Relaxed crystal structures

LiMg2AlF8 (P-421m), relaxed in r2SCAN:
{"group": "P-42_1m", "cell": {"a": 4.572, "c": 11.876}, "sites": [["Mg", "2c", 0, 0.5, 0.0584], ["Al", "2c", 0, 0.5, 0.3102], ["Mg", "2c", 0, 0.5, 0.569], ["Li", "2c", 0, 0.5, 0.8229], ["F", "4e", 0.298, 0.798, 0.0647], ["F", "4e", 0.2783, 0.7783, 0.3231], ["F", "4e", 0.311, 0.811, 0.5672], ["F", "4e", 0.3091, 0.8091, 0.795]]}

LiMg4RhF12 (P21212), relaxed in r2SCAN:
{"group": "P2_12_12", "cell": {"a": 13.925, "b": 4.627, "c": 6.119}, "sites": [["Rh", "2a", 0, 0, 0.1245], ["Li", "2a", 0, 0, 0.6254], ["Mg", "4c", 0.3322, -0.0073, 0.1311], ["Mg", "4c", 0.3329, -0.0021, 0.6185], ["F", "4c", 0.1026, 0.2972, 0.1249], ["F", "4c", 0.1033, 0.3038, 0.6249], ["F", "4c", 0.4343, 0.2962, 0.1173], ["F", "4c", 0.4345, 0.2974, 0.6327], ["F", "4c", 0.2306, 0.6891, 0.1238], ["F", "4c", 0.2327, 0.6988, 0.6265]]}

Mg4PtF12 (P21212), relaxed in r2SCAN:
{"group": "P2_12_12", "cell": {"a": 14.198, "b": 4.651, "c": 6.131}, "sites": [["Pt", "2a", 0, 0, 0.1233], ["Mg", "4c", 0.3304, -0.0055, 0.1341], ["Mg", "4c", 0.3304, 0.0092, 0.6133], ["F", "4c", 0.1058, 0.2696, 0.124], ["F", "4c", 0.1133, 0.3123, 0.624], ["F", "4c", 0.4387, 0.2726, 0.1], ["F", "4c", 0.4389, 0.2744, 0.652], ["F", "4c", 0.2267, 0.6951, 0.1213], ["F", "4c", 0.2311, 0.7197, 0.6314]]}

LiMg4RhF12 (P21), relaxed in r2SCAN:
{"group": "P2_1", "cell": {"a": 13.845, "b": 4.699, "c": 6.139, "beta": 90.23}, "sites": [["Rh", "2a", 0.9173, -0.0129, 0.8723], ["Mg", "2a", 0.9039, -0.0071, 0.3765], ["Li", "2a", 0.276, -0.0037, 0.8689], ["Mg", "2a", 0.2615, 0.0048, 0.3769], ["Mg", "2a", 0.5829, 0.014, 0.8786], ["Mg", "2a", 0.5822, 0.0083, 0.3729], ["F", "2a", 0.0174, 0.3008, 0.8704], ["F", "2a", 0.0133, 0.2998, 0.3796], ["F", "2a", 0.822, 0.6881, 0.8674], ["F", "2a", 0.8201, 0.68, 0.3956], ["F", "2a", 0.354, 0.3166, 0.8743], ["F", "2a", 0.3529, 0.313, 0.3728], ["F", "2a", 0.1461, 0.6798, 0.8854], ["F", "2a", 0.1474, 0.6905, 0.3668], ["F", "2a", 0.686, 0.3053, 0.8694], ["F", "2a", 0.6874, 0.2894, 0.3828], ["F", "2a", 0.4815, 0.7155, 0.8737], ["F", "2a", 0.4812, 0.7091, 0.3761]]}

LiMg4CoF12 (P21212), relaxed in r2SCAN:
{"group": "P2_12_12", "cell": {"a": 13.891, "b": 4.626, "c": 6.06}, "sites": [["Co", "2a", 0, 0, 0.1244], ["Li", "2a", 0, 0, 0.6245], ["Mg", "4c", 0.3332, -0.0111, 0.1292], ["Mg", "4c", 0.3335, -0.0074, 0.621], ["F", "4c", 0.1023, 0.2892, 0.1253], ["F", "4c", 0.1007, 0.3017, 0.6245], ["F", "4c", 0.435, 0.295, 0.1019], ["F", "4c", 0.435, 0.2965, 0.648], ["F", "4c", 0.2325, 0.6842, 0.1243], ["F", "4c", 0.2312, 0.6963, 0.6255]]}

LiMg4PdF12 (P21212), relaxed in PBEsol:
{"group": "P2_12_12", "cell": {"a": 14.202, "b": 4.713, "c": 6.096}, "sites": [["Pd", "2a", 0, 0, 0.1246], ["Li", "2a", 0, 0, 0.6252], ["Mg", "4c", 0.3308, 0.0054, 0.1294], ["Mg", "4c", 0.3312, 0.0079, 0.6207], ["F", "4c", 0.1074, 0.322, 0.1251], ["F", "4c", 0.1041, 0.3217, 0.6248], ["F", "4c", 0.4342, 0.3085, 0.1165], ["F", "4c", 0.4342, 0.3092, 0.6337], ["F", "4c", 0.2306, 0.7095, 0.1249], ["F", "4c", 0.2302, 0.7166, 0.6251]]}

LiMg4CrF12 (P21212), relaxed in r2SCAN:
{"group": "P2_12_12", "cell": {"a": 13.833, "b": 4.607, "c": 6.084}, "sites": [["Cr", "2a", 0, 0, 0.1246], ["Li", "2a", 0, 0, 0.6251], ["Mg", "4c", 0.3336, -0.0081, 0.1299], ["Mg", "4c", 0.3338, -0.0035, 0.6201], ["F", "4c", 0.1006, 0.2886, 0.1251], ["F", "4c", 0.1011, 0.3034, 0.6245], ["F", "4c", 0.4354, 0.2978, 0.1056], ["F", "4c", 0.4354, 0.2991, 0.6445], ["F", "4c", 0.232, 0.6857, 0.1239], ["F", "4c", 0.2319, 0.6982, 0.6261]]}

LiMg4CoF12 (P21), relaxed in r2SCAN:
{"group": "P2_1", "cell": {"a": 13.862, "b": 4.626, "c": 6.062, "beta": 89.43}, "sites": [["Co", "2a", 0.9187, -0.0011, 0.867], ["Li", "2a", 0.9115, -0.013, 0.3745], ["Mg", "2a", 0.25, 0.0015, 0.8773], ["Mg", "2a", 0.249, 0.0004, 0.3836], ["Mg", "2a", 0.5836, 0.0018, 0.873], ["Mg", "2a", 0.5834, -0.0011, 0.3732], ["F", "2a", 0.0176, 0.2976, 0.8868], ["F", "2a", 0.017, 0.3077, 0.3491], ["F", "2a", 0.816, 0.7024, 0.8697], ["F", "2a", 0.8164, 0.688, 0.3675], ["F", "2a", 0.3511, 0.3025, 0.8789], ["F", "2a", 0.3508, 0.3021, 0.3778], ["F", "2a", 0.1487, 0.6881, 0.9052], ["F", "2a", 0.1472, 0.7004, 0.3681], ["F", "2a", 0.6845, 0.3073, 0.871], ["F", "2a", 0.6855, 0.2966, 0.3704], ["F", "2a", 0.4821, 0.6989, 0.8751], ["F", "2a", 0.4821, 0.6979, 0.3758]]}

LiMg4CoF12 (P21/m), relaxed in r2SCAN:
{"group": "P2_1/m", "cell": {"a": 4.563, "b": 6.073, "c": 13.685, "beta": 90.69}, "sites": [["Li", "2e", 0.4945, 0.25, 0.1652], ["Mg", "2a", 0, 0, 0], ["Mg", "2e", 0.5044, 0.25, 0.5003], ["Mg", "4f", 0.0056, 0.5037, 0.6705], ["Co", "2e", 0.5015, 0.25, 0.8351], ["F", "2e", 0.1757, 0.25, 0.0668], ["F", "2e", 0.2058, 0.25, 0.3947], ["F", "2e", 0.2226, 0.25, 0.736], ["F", "2e", 0.7769, 0.25, 0.9349], ["F", "2e", 0.8031, 0.25, 0.2643], ["F", "2e", 0.8135, 0.25, 0.6034], ["F", "4f", 0.2997, 0.5272, 0.227], ["F", "4f", 0.3014, 0.0014, 0.5659], ["F", "4f", 0.3051, 0.0266, 0.8973]]}
